Relaxed structures from a DFT study of these cases:
- the reaction Zr* + 4 F* → ZrF4(g) at the added Zr atom (originally bonded to 6 F) on β-ZrF4(100) with one added ZrF4 unit
- the reaction Zr* + 4 F* + Hacac(g) → ZrF3(acac)(g) + HF(g) at the added Zr atom (originally bonded to 6 F) on β-ZrF4(100) with one added ZrF4 unit
- the reaction Zr(acac)* + 3 F* → ZrF3(acac)(g) at the added Zr atom (originally bonded to 6 F) on β-ZrF4(100) with one added ZrF4 unit
- the reaction Zr* + F* + Hacac(g) → Zr(acac)* + HF(g) at the added Zr atom (originally bonded to 6 F) on β-ZrF4(100) with one added ZrF4 unit
- the reaction Zr* + 4 F* + Sn(acac)2(g) → ZrF3(acac)(g) + SnF(acac)(g) at the added Zr atom (originally bonded to 6 F) on β-ZrF4(100) with one added ZrF4 unit
- the etch reaction ZrF4(s) + Hacac(g) → ZrF3(acac)(g) + HF(g) of bulk ZrF4 (C2/c)
- the added Zr atom (originally bonded to 6 F) carrying 1 acac (the surface has 1 F fewer) on β-ZrF4(100) with one added ZrF4 unit
- the reaction Zr* + F* + Sn(acac)2(g) → Zr(acac)* + SnF(acac)(g) at the added Zr atom (originally bonded to 6 F) on β-ZrF4(100) with one added ZrF4 unit

They can include metastable forms and reference structures, such as a clean host or a free molecule. Learned potentials proposed many of the starting structures, and made any amorphous part.

A slab (C5F131H7O2Zr33), relaxed in r2SCAN+rVV10 with the first 54 atoms held:
178
Lattice="12.5928 0 0 3.1541 12.1914 0 0 0 35" pbc="T T F"
F 8.293 0.229 6.013
F 3.203 1.425 6
F 3.574 6.325 6.014
F 11.076 7.521 6
F 10.513 4.226 6.604
F 6.764 6.041 6.618
F 5.794 10.322 6.604
F 14.638 12.137 6.617
F 1.495 4.386 6.896
F 9.369 10.482 6.896
F 5.878 0.895 7.079
F 13.751 6.991 7.079
F 4.005 3.724 7.285
F 11.879 9.819 7.285
Zr 4.113 1.719 7.613
Zr 2.83 5.574 7.57
Zr 11.987 7.815 7.613
Zr 10.704 11.67 7.57
F 10.845 2.102 8.087
F 6.126 8.197 8.088
F 8.74 5.354 8.188
F 4.021 11.45 8.188
F 11.486 5.972 8.32
F 6.767 12.068 8.32
F 4.787 5.819 8.4
F 12.66 11.915 8.4
Zr 11.532 0.152 8.48
Zr 10.416 4.125 8.471
Zr 6.812 6.248 8.48
Zr 5.697 10.221 8.471
F 7.436 0.999 9.049
F 2.662 2.151 9
F 2.717 7.094 9.049
F 10.536 8.247 9.001
F 0.376 1.393 9.327
F 5.309 2.244 9.284
F 8.855 3.015 9.265
F 12.305 3.808 9.312
F 6.688 4.335 9.289
F 8.249 7.488 9.327
F 13.182 8.34 9.285
F 4.135 9.111 9.265
F 7.586 9.904 9.312
F 14.561 10.431 9.289
F 2.225 4.56 9.396
F 10.1 10.656 9.396
F 10.72 0.757 10.428
Zr 7.088 2.545 10.386
Zr 1.327 2.974 10.4
F 10.132 5.055 10.414
F 6.001 6.853 10.428
Zr 2.369 8.641 10.386
Zr 9.201 9.069 10.4
F 5.413 11.15 10.414
F 14.065 7.056 11.436
F 11.014 9.435 11.423
F 6.195 0.98 11.458
F 1.841 1.195 11.456
F 8.641 1.624 11.484
F 3.101 3.361 11.486
F 5.617 3.499 11.546
F 8.037 4.026 11.469
F 9.709 7.3 11.452
F 3.924 7.74 11.51
F 3.32 10.14 11.474
F 8.673 10.739 11.535
F 12.288 2.456 11.566
F 13.413 4.634 11.561
F 7.55 8.558 11.553
F 13.515 9.58 11.568
Zr 9.383 5.384 12.333
F 7.491 6.17 12.307
Zr 4.67 11.486 12.349
F 12.227 0.098 12.351
Zr 10.607 1.467 12.363
F 10.303 3.484 12.37
Zr 5.891 7.559 12.37
F 5.582 9.594 12.417
F 5.086 5.702 12.812
F 11.393 5.686 12.763
F 6.675 11.81 12.766
F 13.003 11.783 12.776
F 10.594 11.333 12.994
Zr 12.155 9.926 13.13
F 4.627 1.795 13.191
Zr 4.302 3.807 13.168
F 2.683 5.179 13.207
Zr 13.393 5.996 13.181
F 12.455 7.896 13.184
Zr 8.693 12.088 13.169
F 9.371 6.727 13.941
F 2.222 7.434 13.863
F 10.447 9.021 13.871
F 1.493 0.613 13.99
F 9.286 1.798 13.969
F 2.613 2.8 13.966
F 6.268 3.63 14.034
F 13.049 4.034 14.045
F 8.662 4.329 14.017
F 4.637 7.946 14.049
F 7.135 7.891 14.03
F 8.353 10.195 14.017
F 6.906 1.215 14.068
F 11.795 1.844 14.087
F 14.004 9.764 14.137
F 3.881 10.409 14.07
F 4.873 0.216 15.143
Zr 0.974 2.309 15.123
Zr 7.843 2.75 15.147
F 4.181 4.447 15.122
F 12.828 6.276 15.113
Zr 8.887 8.398 15.091
Zr 3.061 8.802 15.12
F 11.89 10.835 15.083
F 10.705 7.65 15.894
F 9.631 3.136 16.134
F 3.538 6.937 16.111
F 0.209 0.683 16.245
F 2.645 1.426 16.208
F 1.922 3.808 16.224
F 14.02 8.212 16.214
F 7.299 9.183 16.171
F 9.705 9.985 16.231
F 8.267 0.943 16.257
F 6.086 2.308 16.277
F 7.488 4.354 16.429
F 8.307 6.9 16.394
F 15.04 10.419 16.439
F 12.171 3.07 16.493
F 4.645 9.208 16.465
Zr 4.528 1.187 17.047
Zr 3.351 5.105 17.043
Zr 11.169 11.188 17.015
F 5.414 5.452 17.143
F 12.134 9.402 17.133
Zr 12.384 7.24 17.154
F 6.823 11.48 17.218
F 11.492 5.4 17.303
F 14.069 5.911 17.326
F 6.271 0.037 17.429
F 4.039 3.166 17.474
F 13.084 11.77 17.654
F 6.174 7.613 17.943
Zr 6.133 9.682 17.892
Zr 15.167 11.825 17.893
Zr 10.706 3.497 17.971
Zr 7.305 5.814 17.956
F 4.494 11.205 18.067
F 9.186 4.925 18.224
F 10.692 7.661 18.384
F 11.752 1.537 18.46
F 9.319 2.351 18.637
F 8.057 9.583 18.611
F 13.187 7.676 18.828
F 10.558 10.439 18.803
F 4.37 1.074 18.924
F 3.471 5.36 18.906
F 8.255 7.149 19.203
F 6.711 4.803 19.427
F 11.548 3.995 19.603
F 14.91 11.036 19.589
F 5.577 9.504 19.686
Zr 9.632 8.678 19.907
O 11.476 9.039 20.774
H 14.196 8.97 20.775
O 9.828 7.045 21.155
F 8.708 9.694 21.214
C 12.315 8.361 21.473
H 10.219 4.481 21.692
C 13.633 9.003 21.711
C 10.776 6.507 21.84
C 12.022 7.1 21.991
H 13.496 10.056 21.958
C 10.44 5.206 22.478
H 14.203 8.497 22.486
H 12.777 6.589 22.569
H 11.251 4.83 23.096
H 9.533 5.321 23.075

A slab (C5F131H7O2Zr33), relaxed in r2SCAN+rVV10 with the first 54 atoms held:
178
Lattice="12.5928 0 0 3.1541 12.1914 0 0 0 35" pbc="T T F"
F 8.293 0.229 6.013
F 3.203 1.425 6
F 3.574 6.325 6.014
F 11.076 7.521 6
F 10.513 4.226 6.604
F 6.764 6.041 6.618
F 5.794 10.322 6.604
F 14.638 12.137 6.617
F 1.495 4.386 6.896
F 9.369 10.482 6.896
F 5.878 0.895 7.079
F 13.751 6.991 7.079
F 4.005 3.724 7.285
F 11.879 9.819 7.285
Zr 4.113 1.719 7.613
Zr 2.83 5.574 7.57
Zr 11.987 7.815 7.613
Zr 10.704 11.67 7.57
F 10.845 2.102 8.087
F 6.126 8.197 8.088
F 8.74 5.354 8.188
F 4.021 11.45 8.188
F 11.486 5.972 8.32
F 6.767 12.068 8.32
F 4.787 5.819 8.4
F 12.66 11.915 8.4
Zr 11.532 0.152 8.48
Zr 10.416 4.125 8.471
Zr 6.812 6.248 8.48
Zr 5.697 10.221 8.471
F 7.436 0.999 9.049
F 2.662 2.151 9
F 2.717 7.094 9.049
F 10.536 8.247 9.001
F 0.376 1.393 9.327
F 5.309 2.244 9.284
F 8.855 3.015 9.265
F 12.305 3.808 9.312
F 6.688 4.335 9.289
F 8.249 7.488 9.327
F 13.182 8.34 9.285
F 4.135 9.111 9.265
F 7.586 9.904 9.312
F 14.561 10.431 9.289
F 2.225 4.56 9.396
F 10.1 10.656 9.396
F 10.72 0.757 10.428
Zr 7.088 2.545 10.386
Zr 1.327 2.974 10.4
F 10.132 5.055 10.414
F 6.001 6.853 10.428
Zr 2.369 8.641 10.386
Zr 9.201 9.069 10.4
F 5.413 11.15 10.414
F 14.073 7.049 11.429
F 9.706 7.293 11.44
F 11.004 9.416 11.432
F 6.186 0.985 11.46
F 1.844 1.197 11.458
F 8.638 1.625 11.485
F 3.102 3.368 11.491
F 5.615 3.496 11.549
F 8.035 4.029 11.47
F 3.928 7.743 11.509
F 3.321 10.142 11.474
F 8.658 10.741 11.527
F 12.287 2.459 11.564
F 13.42 4.631 11.572
F 7.551 8.555 11.553
F 13.517 9.584 11.567
F 12.231 0.102 12.35
Zr 9.382 5.386 12.331
F 7.486 6.169 12.316
Zr 10.608 1.469 12.362
F 10.297 3.483 12.367
Zr 5.892 7.559 12.37
F 5.584 9.597 12.419
Zr 4.671 11.486 12.351
F 5.084 5.7 12.818
F 11.391 5.677 12.769
F 6.678 11.812 12.778
F 13.01 11.785 12.764
F 10.593 11.328 12.944
F 12.447 7.892 13.146
Zr 12.157 9.932 13.123
F 4.633 1.795 13.217
Zr 4.302 3.807 13.174
F 2.684 5.184 13.239
Zr 13.389 6.002 13.186
Zr 8.699 12.086 13.167
F 2.214 7.456 13.838
F 9.376 6.758 13.914
F 10.5 9.035 13.949
F 1.491 0.607 13.994
F 9.291 1.801 13.971
F 2.598 2.801 13.951
F 6.286 3.626 14.026
F 8.67 4.348 14.028
F 4.638 7.946 14.044
F 7.13 7.908 14.031
F 8.378 10.182 14.011
F 6.921 1.196 14.076
F 11.801 1.851 14.083
F 13.044 4.052 14.067
F 3.866 10.401 14.065
F 13.966 9.756 14.171
F 11.868 10.949 15.031
Zr 0.974 2.313 15.124
Zr 7.852 2.757 15.148
F 4.199 4.403 15.141
F 12.822 6.316 15.117
Zr 8.885 8.39 15.103
Zr 3.058 8.789 15.118
F 4.891 0.192 15.152
F 10.629 7.59 15.951
F 9.638 3.156 16.126
F 3.545 6.89 16.062
F 0.219 0.693 16.248
F 2.667 1.432 16.193
F 1.931 3.804 16.233
F 7.304 9.172 16.209
F 9.696 9.986 16.246
F 8.271 0.979 16.286
F 6.078 2.286 16.262
F 8.227 6.856 16.332
F 14.079 8.187 16.252
F 15.065 10.422 16.421
F 12.175 3.085 16.494
F 7.463 4.32 16.465
F 4.641 9.155 16.481
F 12.149 9.4 16.939
Zr 4.536 1.175 17.041
Zr 11.185 11.199 16.968
Zr 3.357 5.099 17.055
F 5.421 5.491 17.168
Zr 12.385 7.266 17.186
F 6.806 11.479 17.191
F 11.495 5.429 17.374
F 14.076 5.913 17.357
F 6.282 0.015 17.457
F 4.056 3.152 17.493
F 13.095 11.753 17.632
Zr 6.099 9.696 17.888
Zr 15.162 11.817 17.89
Zr 10.722 3.487 17.985
Zr 7.33 5.816 17.967
F 6.231 7.634 18.043
F 4.501 11.205 18.038
F 9.176 4.876 18.227
F 10.725 7.801 18.421
F 11.773 1.526 18.457
F 9.342 2.311 18.621
F 8.005 9.695 18.658
F 13.211 7.786 18.807
F 10.743 10.387 18.768
F 4.377 1.038 18.93
F 3.485 5.333 18.919
F 8.441 7.126 19.117
F 6.709 4.882 19.482
F 11.578 3.942 19.608
F 14.94 11.027 19.582
F 5.537 9.553 19.695
Zr 9.577 8.812 19.897
O 9.431 10.631 20.898
H 5.594 1.003 21.094
F 10.828 8.131 21.133
O 8.023 8.436 21.233
C 8.589 11.182 21.697
H 5.444 8.134 21.882
C 5.694 0.422 22.014
C 7.285 9.141 22.01
C 7.506 10.498 22.243
H 6.725 0.535 22.354
C 6.16 8.414 22.658
H 5.008 0.81 22.761
H 6.838 11.026 22.906
H 6.532 7.488 23.101
H 5.655 9.017 23.409

A slab (C5F131H7O2Zr33), relaxed in r2SCAN+rVV10 with the first 54 atoms held:
178
Lattice="12.5928 0 0 3.1541 12.1914 0 0 0 35" pbc="T T F"
F 8.293 0.229 6.013
F 3.203 1.425 6
F 3.574 6.325 6.014
F 11.076 7.521 6
F 10.513 4.226 6.604
F 6.764 6.041 6.618
F 5.794 10.322 6.604
F 14.638 12.137 6.617
F 1.495 4.386 6.896
F 9.369 10.482 6.896
F 5.878 0.895 7.079
F 13.751 6.991 7.079
F 4.005 3.724 7.285
F 11.879 9.819 7.285
Zr 4.113 1.719 7.613
Zr 2.83 5.574 7.57
Zr 11.987 7.815 7.613
Zr 10.704 11.67 7.57
F 10.845 2.102 8.087
F 6.126 8.197 8.088
F 8.74 5.354 8.188
F 4.021 11.45 8.188
F 11.486 5.972 8.32
F 6.767 12.068 8.32
F 4.787 5.819 8.4
F 12.66 11.915 8.4
Zr 11.532 0.152 8.48
Zr 10.416 4.125 8.471
Zr 6.812 6.248 8.48
Zr 5.697 10.221 8.471
F 7.436 0.999 9.049
F 2.662 2.151 9
F 2.717 7.094 9.049
F 10.536 8.247 9.001
F 0.376 1.393 9.327
F 5.309 2.244 9.284
F 8.855 3.015 9.265
F 12.305 3.808 9.312
F 6.688 4.335 9.289
F 8.249 7.488 9.327
F 13.182 8.34 9.285
F 4.135 9.111 9.265
F 7.586 9.904 9.312
F 14.561 10.431 9.289
F 2.225 4.56 9.396
F 10.1 10.656 9.396
F 10.72 0.757 10.428
Zr 7.088 2.545 10.386
Zr 1.327 2.974 10.4
F 10.132 5.055 10.414
F 6.001 6.853 10.428
Zr 2.369 8.641 10.386
Zr 9.201 9.069 10.4
F 5.413 11.15 10.414
F 6.19 0.968 11.447
F 14.064 7.063 11.448
F 11.001 9.448 11.437
F 1.842 1.189 11.454
F 8.638 1.631 11.48
F 3.101 3.349 11.477
F 5.617 3.492 11.545
F 8.036 4.04 11.459
F 9.713 7.303 11.456
F 3.926 7.741 11.513
F 3.316 10.139 11.481
F 8.677 10.733 11.549
F 12.294 2.447 11.569
F 13.4 4.634 11.556
F 7.557 8.554 11.556
F 13.505 9.578 11.551
Zr 9.387 5.396 12.33
F 7.493 6.179 12.326
F 12.225 0.09 12.363
Zr 10.61 1.467 12.359
F 10.309 3.488 12.358
Zr 5.897 7.558 12.377
F 5.582 9.584 12.399
Zr 4.669 11.48 12.35
F 5.08 5.701 12.792
F 11.388 5.697 12.769
F 6.673 11.789 12.782
F 12.991 11.783 12.753
Zr 12.166 9.921 13.134
F 10.588 11.33 13.058
F 4.6 1.79 13.177
Zr 4.289 3.811 13.156
F 2.677 5.173 13.161
Zr 13.387 5.991 13.192
F 12.467 7.898 13.208
Zr 8.688 12.089 13.169
F 9.29 1.803 13.949
F 2.22 7.396 13.896
F 10.443 9.003 13.879
F 1.502 0.626 13.977
F 6.886 1.273 13.991
F 2.613 2.811 13.982
F 6.227 3.661 14.031
F 13.05 4.024 14.035
F 8.652 4.33 13.98
F 9.364 6.725 13.977
F 11.796 1.84 14.087
F 4.637 7.925 14.052
F 7.145 7.917 14.056
F 14.091 9.758 14.069
F 8.365 10.206 14.057
F 3.944 10.402 14.087
Zr 0.974 2.306 15.116
Zr 7.83 2.766 15.093
F 4.12 4.486 15.105
F 12.822 6.245 15.124
Zr 8.906 8.416 15.129
Zr 3.063 8.796 15.115
F 11.997 10.722 15.061
F 4.897 0.228 15.161
F 10.717 7.658 15.936
F 8.212 0.97 16.147
F 9.586 3.156 16.117
F 3.475 6.972 16.142
F 0.262 0.683 16.221
F 2.683 1.415 16.213
F 13.929 8.255 16.202
F 7.337 9.214 16.228
F 6.093 2.32 16.278
F 1.88 3.802 16.265
F 7.445 4.411 16.303
F 9.761 9.989 16.294
F 15.172 10.346 16.447
F 12.131 3.073 16.464
F 8.314 6.928 16.475
F 4.723 9.149 16.458
Zr 3.313 5.112 17.033
F 5.368 5.515 17.032
Zr 11.253 11.278 16.997
Zr 4.556 1.193 17.064
F 13.308 11.922 17.099
Zr 12.353 7.276 17.198
F 12.085 9.427 17.317
F 6.269 0.01 17.449
F 4.046 3.185 17.45
F 11.446 5.45 17.352
F 14.053 5.962 17.365
F 6.878 11.467 17.354
Zr 7.233 5.718 17.901
Zr 6.123 9.654 17.906
Zr 15.183 11.836 17.858
Zr 10.696 3.474 17.958
F 6.219 7.573 18.013
F 4.509 11.18 18.081
F 9.127 4.862 18.169
F 11.826 1.543 18.467
F 10.444 7.809 18.456
F 9.347 2.268 18.583
F 8.01 9.398 18.75
F 3.515 5.371 18.888
F 11.478 11.439 18.862
F 4.441 1.147 18.959
F 12.937 7.555 18.971
F 6.588 4.453 19.142
F 8.072 6.751 19.504
F 14.712 10.974 19.466
F 11.507 3.977 19.59
F 5.51 9.48 19.697
H 6.703 0.657 20.148
Zr 9.356 8.273 20.119
O 9.853 10.146 20.686
C 6.742 0.271 21.169
C 9.211 11.148 21.207
F 10.39 7.249 21.318
H 7.797 0.147 21.411
O 7.822 8.651 21.49
H 6.269 0.992 21.831
C 7.962 10.985 21.794
C 7.341 9.74 21.967
H 5.307 9.225 22.104
H 7.491 11.855 22.228
C 6.09 9.609 22.76
H 5.773 10.552 23.196
H 6.243 8.866 23.546

A slab (C5F131H7O2Zr33), relaxed in r2SCAN+rVV10 with the first 54 atoms held:
178
Lattice="12.5928 0 0 3.1541 12.1914 0 0 0 35" pbc="T T F"
F 8.293 0.229 6.013
F 3.203 1.425 6
F 3.574 6.325 6.014
F 11.076 7.521 6
F 10.513 4.226 6.604
F 6.764 6.041 6.618
F 5.794 10.322 6.604
F 14.638 12.137 6.617
F 1.495 4.386 6.896
F 9.369 10.482 6.896
F 5.878 0.895 7.079
F 13.751 6.991 7.079
F 4.005 3.724 7.285
F 11.879 9.819 7.285
Zr 4.113 1.719 7.613
Zr 2.83 5.574 7.57
Zr 11.987 7.815 7.613
Zr 10.704 11.67 7.57
F 10.845 2.102 8.087
F 6.126 8.197 8.088
F 8.74 5.354 8.188
F 4.021 11.45 8.188
F 11.486 5.972 8.32
F 6.767 12.068 8.32
F 4.787 5.819 8.4
F 12.66 11.915 8.4
Zr 11.532 0.152 8.48
Zr 10.416 4.125 8.471
Zr 6.812 6.248 8.48
Zr 5.697 10.221 8.471
F 7.436 0.999 9.049
F 2.662 2.151 9
F 2.717 7.094 9.049
F 10.536 8.247 9.001
F 0.376 1.393 9.327
F 5.309 2.244 9.284
F 8.855 3.015 9.265
F 12.305 3.808 9.312
F 6.688 4.335 9.289
F 8.249 7.488 9.327
F 13.182 8.34 9.285
F 4.135 9.111 9.265
F 7.586 9.904 9.312
F 14.561 10.431 9.289
F 2.225 4.56 9.396
F 10.1 10.656 9.396
F 10.72 0.757 10.428
Zr 7.088 2.545 10.386
Zr 1.327 2.974 10.4
F 10.132 5.055 10.414
F 6.001 6.853 10.428
Zr 2.369 8.641 10.386
Zr 9.201 9.069 10.4
F 5.413 11.15 10.414
F 14.074 7.052 11.436
F 9.706 7.292 11.438
F 11.007 9.417 11.43
F 6.19 0.983 11.457
F 1.842 1.197 11.457
F 8.639 1.626 11.486
F 3.099 3.365 11.491
F 5.615 3.498 11.546
F 8.033 4.031 11.469
F 3.927 7.743 11.511
F 3.321 10.143 11.471
F 8.658 10.737 11.532
F 12.287 2.459 11.563
F 13.416 4.634 11.569
F 7.551 8.553 11.555
F 13.52 9.581 11.571
Zr 9.381 5.387 12.331
F 7.484 6.17 12.324
Zr 4.67 11.485 12.35
F 12.231 0.102 12.351
Zr 10.608 1.469 12.361
F 10.297 3.484 12.367
Zr 5.893 7.559 12.372
F 5.583 9.596 12.418
F 5.082 5.701 12.816
F 11.391 5.678 12.772
F 6.676 11.809 12.772
F 13.012 11.784 12.763
F 10.592 11.33 12.944
Zr 12.157 9.933 13.127
F 4.633 1.794 13.202
Zr 4.303 3.806 13.173
F 2.682 5.18 13.228
Zr 13.391 6 13.185
F 12.451 7.893 13.159
Zr 8.696 12.084 13.168
F 9.372 6.758 13.908
F 2.217 7.443 13.863
F 10.487 9.036 13.93
F 1.491 0.606 13.993
F 9.29 1.799 13.971
F 2.607 2.795 13.963
F 6.281 3.622 14.024
F 8.667 4.344 14.026
F 4.637 7.943 14.047
F 7.127 7.922 14.04
F 8.373 10.188 14.028
F 6.917 1.192 14.078
F 11.799 1.855 14.082
F 13.05 4.048 14.062
F 3.868 10.4 14.064
F 13.973 9.749 14.178
F 11.873 10.937 15.027
F 4.866 0.199 15.141
Zr 0.973 2.308 15.123
Zr 7.848 2.751 15.144
F 4.194 4.424 15.134
F 12.821 6.306 15.121
Zr 8.889 8.392 15.105
Zr 3.068 8.792 15.127
F 10.653 7.584 15.913
F 9.636 3.164 16.131
F 3.565 6.904 16.093
F 0.196 0.696 16.238
F 2.644 1.414 16.21
F 1.927 3.8 16.228
F 8.273 0.988 16.283
F 6.071 2.286 16.257
F 8.243 6.83 16.309
F 14.089 8.181 16.27
F 7.351 9.159 16.267
F 9.725 9.968 16.256
F 15.083 10.415 16.439
F 12.173 3.096 16.497
F 7.455 4.314 16.453
F 4.669 9.18 16.47
Zr 4.529 1.17 17.044
F 12.183 9.411 16.955
Zr 11.197 11.208 16.977
Zr 3.345 5.095 17.053
F 5.408 5.454 17.189
Zr 12.379 7.273 17.16
F 6.829 11.456 17.218
F 14.064 5.906 17.339
F 6.277 0.009 17.426
F 11.472 5.447 17.393
F 4.043 3.152 17.476
F 13.12 11.784 17.597
Zr 7.321 5.81 17.942
Zr 6.098 9.684 17.922
Zr 15.174 11.825 17.9
Zr 10.718 3.48 17.982
F 6.21 7.617 18.008
F 4.511 11.218 18.057
F 9.156 4.844 18.236
F 10.688 7.889 18.347
F 11.811 1.541 18.474
F 9.366 2.279 18.615
F 13.15 7.69 18.842
F 7.98 9.663 18.791
F 10.786 10.462 18.784
F 4.373 1.055 18.922
F 3.446 5.318 18.923
F 8.43 7.13 19.039
F 6.728 4.964 19.527
F 11.536 3.977 19.628
F 14.905 11.008 19.573
F 5.471 9.489 19.691
Zr 9.603 8.783 19.92
H 12.843 5.859 20.96
O 11.045 7.783 20.959
F 9.577 10.324 21.022
O 8.466 7.9 21.421
C 11.045 6.7 21.661
H 6.775 5.815 21.908
C 12.38 6.103 21.918
C 8.627 6.797 22.056
C 9.866 6.152 22.158
H 13.019 6.853 22.39
H 12.321 5.211 22.534
H 9.924 5.237 22.729
C 7.408 6.233 22.697
H 6.842 7.033 23.175
H 7.642 5.448 23.411

A molecule (C5F3H7O2Zr), relaxed in r2SCAN+rVV10:
18
C5F3H7O2Zr
Zr 2.44 -0.392 0.592
F 2.811 0.412 2.281
F 2.818 -2.259 0.488
F 3.917 0.292 -0.424
O 1.227 0.567 -0.838
C -0.032 0.713 -1.059
C -0.375 1.525 -2.265
C -1.026 0.168 -0.254
C -0.741 -0.598 0.884
C -1.841 -1.165 1.721
O 0.446 -0.85 1.264
H -1.447 1.624 -2.407
H 0.073 1.06 -3.145
H 0.079 2.513 -2.169
H -2.058 0.343 -0.518
H -1.743 -0.783 2.739
H -1.72 -2.248 1.78
H -2.827 -0.925 1.333
